Relaxed structures: Ta3Nb8

Films of Ta3Nb8 with (001) faces were cut to different thicknesses. Each has the bulk's composition, and bare surfaces. Indices refer to the conventional cell of the ordered crystal (C2/m). On the cubic axes of the simpler crystal in which Nb and Ta aren't told apart, (001) is of the type {433}. The in-plane lattice was held at the bulk's, and all atoms relaxed.

The (001) surface of Ta3Nb8 (C2/m), 6.2 Å film, relaxed in r2SCAN:
11
Lattice="4.6734 0 0 -2.3367 6.7826 0 0 0 18.6574" pbc="T T F"
Nb 0 3.356 6.789
Ta 0 6.05 7.256
Nb 2.337 2.067 7.661
Nb 2.337 4.808 8.201
Nb 0 0.848 8.682
Ta 0 3.611 9.329
Nb 0 6.374 9.975
Nb 2.337 2.413 10.457
Nb 2.337 5.155 10.997
Ta 0 1.172 11.401
Nb 0 3.865 11.868

The (001) surface of Ta3Nb8 (C2/m), 6.2 Å film, relaxed in PBEsol:
11
Lattice="4.6366 0 0 -2.3183 6.7139 0 0 0 18.6574" pbc="T T F"
Nb 0 3.31 6.804
Ta 0 5.982 7.262
Nb 2.318 2.041 7.68
Nb 2.318 4.766 8.212
Nb 0 0.837 8.696
Ta 0 3.574 9.329
Nb 0 6.311 9.962
Nb 2.318 2.383 10.445
Nb 2.318 5.108 10.977
Ta 0 1.167 11.395
Nb 0 3.839 11.853

The (001) surface of Ta3Nb8 (C2/m), 12.4 Å film, relaxed in r2SCAN:
22
Lattice="4.6734 0 0 -2.3367 6.7826 0 0 0 24.8582" pbc="T T F"
Nb 0 3.366 6.751
Ta 0 6.075 7.294
Nb 2.337 2.137 7.663
Nb 2.337 4.785 8.176
Nb 0 0.884 8.611
Ta 0 3.675 9.375
Nb 0 6.439 9.899
Nb 2.337 2.431 10.446
Nb 2.337 5.235 11.023
Ta 0 1.286 11.55
Nb 0 4.036 12.203
Nb 2.337 0.014 12.655
Ta 2.337 2.764 13.308
Nb 2.337 5.598 13.835
Nb 0 1.619 14.412
Nb 0 4.394 14.959
Ta 2.337 0.375 15.483
Nb 2.337 3.166 16.247
Nb 2.337 6.048 16.682
Nb 0 1.913 17.195
Ta 0 4.758 17.565
Nb 2.337 0.684 18.108

The (001) surface of Ta3Nb8 (C2/m), 12.4 Å film, relaxed in PBEsol:
22
Lattice="4.6366 0 0 -2.3183 6.7139 0 0 0 24.8582" pbc="T T F"
Nb 0 3.305 6.807
Ta 0 6 7.319
Nb 2.318 2.094 7.704
Nb 2.318 4.737 8.216
Nb 0 0.86 8.651
Ta 0 3.628 9.401
Nb 0 6.367 9.92
Nb 2.318 2.4 10.466
Nb 2.318 5.184 11.028
Ta 0 1.264 11.558
Nb 0 3.994 12.191
Nb 2.318 0.015 12.668
Ta 2.318 2.745 13.3
Nb 2.318 5.539 13.83
Nb 0 1.609 14.392
Nb 0 4.356 14.938
Ta 2.318 0.381 15.458
Nb 2.318 3.149 16.207
Nb 2.318 5.985 16.642
Nb 0 1.915 17.154
Ta 0 4.723 17.539
Nb 2.318 0.704 18.051

The (001) surface of Ta3Nb8 (C2/m), 18.6 Å film, relaxed in r2SCAN:
33
Lattice="4.6734 0 0 -2.3367 6.7826 0 0 0 31.059" pbc="T T F"
Nb 0 3.359 6.726
Ta 0 6.06 7.273
Nb 2.337 2.13 7.637
Nb 2.337 4.771 8.157
Nb 0 0.878 8.592
Ta 0 3.668 9.36
Nb 0 6.432 9.874
Nb 2.337 2.416 10.42
Nb 2.337 5.221 11.002
Ta 0 1.268 11.532
Nb 0 4.026 12.154
Nb 2.337 0.01 12.644
Ta 2.337 2.764 13.275
Nb 2.337 5.63 13.828
Nb 0 1.621 14.396
Nb 0 4.41 14.931
Ta 2.337 0.439 15.529
Nb 2.337 3.251 16.127
Nb 2.337 6.04 16.663
Nb 0 2.031 17.231
Ta 0 4.896 17.784
Nb 2.337 0.869 18.415
Nb 2.337 3.634 18.905
Ta 2.337 6.393 19.527
Nb 0 2.44 20.057
Nb 0 5.245 20.638
Nb 2.337 1.229 21.185
Ta 2.337 3.993 21.699
Nb 0 0 22.467
Nb 0 2.89 22.902
Nb 0 5.531 23.422
Ta 2.337 1.601 23.786
Nb 2.337 4.302 24.333

The (001) surface of Ta3Nb8 (C2/m), 18.6 Å film, relaxed in PBEsol:
33
Lattice="4.6366 0 0 -2.3183 6.7139 0 0 0 31.059" pbc="T T F"
Nb 0 3.292 6.801
Ta 0 5.977 7.318
Nb 2.318 2.08 7.704
Nb 2.318 4.717 8.219
Nb 0 0.845 8.657
Ta 0 3.615 9.407
Nb 0 6.353 9.917
Nb 2.318 2.376 10.464
Nb 2.318 5.162 11.032
Ta 0 1.238 11.566
Nb 0 3.981 12.176
Nb 2.318 0.006 12.678
Ta 2.318 2.743 13.292
Nb 2.318 5.57 13.843
Nb 0 1.603 14.401
Nb 0 4.366 14.941
Ta 2.318 0.435 15.529
Nb 2.318 3.217 16.118
Nb 2.318 5.98 16.658
Nb 0 2.013 17.216
Ta 0 4.84 17.767
Nb 2.318 0.863 18.381
Nb 2.318 3.602 18.883
Ta 2.318 6.346 19.493
Nb 0 2.421 20.027
Nb 0 5.207 20.595
Nb 2.318 1.231 21.142
Ta 2.318 3.968 21.652
Nb 0 0.024 22.402
Nb 0 2.867 22.84
Nb 0 5.503 23.355
Ta 2.318 1.607 23.741
Nb 2.318 4.291 24.258
